Relaxed surfaces of NiIrSi4 (I41/amd)

Miller indices refer to the conventional cell with roughly a = 5.5 Å, c = 11.1 Å. A slab's termination, or an adsorbate's site, needn't be the most stable one. Unless it was free, the lattice is the bulk crystal's, which may come from another functional.

A (112) slab with H added as an adsorbate (1 H, 6 Ir, 6 Ni and 24 Si atoms), relaxed in r2SCAN with the first 20 atoms held:
37
Lattice="6.7646 0 0 0 7.8235 0 0 0 22.4027" pbc="T T F"
Si 3.404 2.027 6.038
Si 0.022 7.753 6.038
Si 6.718 3.961 6.067
Si 3.336 5.819 6.067
Ni 4.499 3.932 6.736
Ni 1.117 5.848 6.736
Ir 1.105 1.958 6.76
Ir 4.487 7.821 6.76
Si 2.283 3.974 7.506
Si 5.665 5.805 7.506
Si 5.576 2.032 7.61
Si 2.193 7.748 7.61
Si 4.462 0.067 9.149
Si 1.079 1.889 9.149
Si 4.533 3.87 9.062
Si 1.15 5.909 9.062
Ni 5.623 1.962 9.951
Ir 2.241 3.883 9.951
Ir 5.623 5.897 9.951
Ni 2.241 7.817 9.951
Si 0.018 0.07 10.725
Si 3.402 1.896 10.737
Si 6.712 3.87 10.82
Si 3.33 5.914 10.804
Si 5.67 2.036 12.271
Si 2.302 7.767 12.266
Si 2.199 4 12.378
Si 5.597 5.817 12.393
Ir 6.763 0.017 13.131
Ir 3.383 1.995 13.15
Ni 3.366 5.88 13.146
Ni 6.745 3.945 13.224
Si 1.113 1.975 13.832
Si 4.478 4.011 13.776
Si 1.168 5.879 13.776
Si 4.456 7.782 13.812
H 0.327 3.201 14.626

A (112) slab with H added as an adsorbate (1 H, 6 Ir, 6 Ni and 24 Si atoms), relaxed in r2SCAN with the first 20 atoms held:
37
Lattice="6.7646 0 0 0 7.8235 0 0 0 22.4027" pbc="T T F"
Si 3.404 2.027 6.038
Si 0.022 7.753 6.038
Si 6.718 3.961 6.067
Si 3.336 5.819 6.067
Ni 4.499 3.932 6.736
Ni 1.117 5.848 6.736
Ir 1.105 1.958 6.76
Ir 4.487 7.821 6.76
Si 2.283 3.974 7.506
Si 5.665 5.805 7.506
Si 5.576 2.032 7.61
Si 2.193 7.748 7.61
Si 4.462 0.067 9.149
Si 1.079 1.889 9.149
Si 4.533 3.87 9.062
Si 1.15 5.909 9.062
Ni 5.623 1.962 9.951
Ir 2.241 3.883 9.951
Ir 5.623 5.897 9.951
Ni 2.241 7.817 9.951
Si 0.019 0.066 10.725
Si 3.395 1.89 10.746
Si 6.709 3.873 10.807
Si 3.329 5.911 10.815
Si 5.616 2.027 12.265
Si 2.298 7.762 12.29
Si 2.209 3.975 12.389
Si 5.592 5.811 12.37
Ir 0 0.011 13.13
Ni 6.746 3.938 13.15
Ir 3.385 1.972 13.245
Ni 3.37 5.852 13.168
Si 0.985 2.044 13.83
Si 4.553 3.999 13.811
Si 1.138 5.828 13.773
Si 4.485 7.728 13.825
H 2.504 1.933 14.719

A (112) slab with CO added as an adsorbate (1 C, 6 Ir, 6 Ni, 1 O and 24 Si atoms), relaxed in r2SCAN with the first 20 atoms held:
38
Lattice="6.7646 0 0 0 7.8235 0 0 0 22.4027" pbc="T T F"
Si 3.404 2.027 6.038
Si 0.022 7.753 6.038
Si 6.718 3.961 6.067
Si 3.336 5.819 6.067
Ni 4.499 3.932 6.736
Ni 1.117 5.848 6.736
Ir 1.105 1.958 6.76
Ir 4.487 7.821 6.76
Si 2.283 3.974 7.506
Si 5.665 5.805 7.506
Si 5.576 2.032 7.61
Si 2.193 7.748 7.61
Si 4.462 0.067 9.149
Si 1.079 1.889 9.149
Si 4.533 3.87 9.062
Si 1.15 5.909 9.062
Ni 5.623 1.962 9.951
Ir 2.241 3.883 9.951
Ir 5.623 5.897 9.951
Ni 2.241 7.817 9.951
Si 0.021 0.065 10.699
Si 3.398 1.89 10.738
Si 6.712 3.872 10.783
Si 3.328 5.914 10.787
Si 5.578 2.049 12.286
Si 5.601 5.827 12.325
Si 2.299 7.809 12.301
Si 2.204 3.971 12.4
Ir 6.746 0.026 13.099
Ni 6.727 3.959 13.128
Ni 3.361 5.869 13.128
Ir 3.355 2.004 13.499
Si 1.139 5.85 13.739
Si 0.948 2.062 13.792
Si 4.582 4.089 13.78
Si 4.497 7.679 13.792
C 3.347 1.961 15.375
O 3.348 1.947 16.523

A (112) slab with CO added as an adsorbate (1 C, 6 Ir, 6 Ni, 1 O and 24 Si atoms), relaxed in r2SCAN with the first 20 atoms held:
38
Lattice="6.7646 0 0 0 7.8235 0 0 0 22.4027" pbc="T T F"
Si 3.404 2.027 6.038
Si 0.022 7.753 6.038
Si 6.718 3.961 6.067
Si 3.336 5.819 6.067
Ni 4.499 3.932 6.736
Ni 1.117 5.848 6.736
Ir 1.105 1.958 6.76
Ir 4.487 7.821 6.76
Si 2.283 3.974 7.506
Si 5.665 5.805 7.506
Si 5.576 2.032 7.61
Si 2.193 7.748 7.61
Si 4.462 0.067 9.149
Si 1.079 1.889 9.149
Si 4.533 3.87 9.062
Si 1.15 5.909 9.062
Ni 5.623 1.962 9.951
Ir 2.241 3.883 9.951
Ir 5.623 5.897 9.951
Ni 2.241 7.817 9.951
Si 0.02 0.064 10.715
Si 3.4 1.884 10.71
Si 6.714 3.864 10.789
Si 3.325 5.91 10.814
Si 5.682 2.023 12.251
Si 2.299 7.74 12.286
Si 2.196 3.97 12.391
Si 5.539 5.79 12.39
Ir 3.377 1.957 13.11
Ni 6.735 3.906 13.132
Ir 0 7.787 13.116
Ni 3.341 5.825 13.302
Si 1.072 2.003 13.769
Si 4.553 3.9 13.776
Si 1.073 5.76 13.766
Si 4.528 0.049 13.864
C 3.7 6.555 15.046
O 3.555 6.318 16.181

A (112) slab (6 Ir, 6 Ni and 24 Si atoms), relaxed in r2SCAN with the first 20 atoms held:
36
Lattice="6.7646 0 0 0 7.8235 0 0 0 22.4027" pbc="T T F"
Si 3.404 2.027 6.038
Si 0.022 7.753 6.038
Si 6.718 3.961 6.067
Si 3.336 5.819 6.067
Ni 4.499 3.932 6.736
Ni 1.117 5.848 6.736
Ir 1.105 1.958 6.76
Ir 4.487 7.821 6.76
Si 2.283 3.974 7.506
Si 5.665 5.805 7.506
Si 5.576 2.032 7.61
Si 2.193 7.748 7.61
Si 4.462 0.067 9.149
Si 1.079 1.889 9.149
Si 4.533 3.87 9.062
Si 1.15 5.909 9.062
Ni 5.623 1.962 9.951
Ir 2.241 3.883 9.951
Ir 5.623 5.897 9.951
Ni 2.241 7.817 9.951
Si 0.02 0.068 10.745
Si 3.403 1.888 10.745
Si 6.714 3.87 10.825
Si 3.332 5.91 10.825
Si 5.683 2.039 12.29
Si 2.301 7.744 12.291
Si 2.215 3.973 12.396
Si 5.597 5.81 12.396
Ir 0.007 0.006 13.139
Ir 3.389 1.954 13.142
Ni 6.757 3.936 13.159
Ni 3.375 5.848 13.158
Si 4.529 3.963 13.824
Si 1.146 5.82 13.822
Si 1.079 2.037 13.86
Si 4.461 7.746 13.861
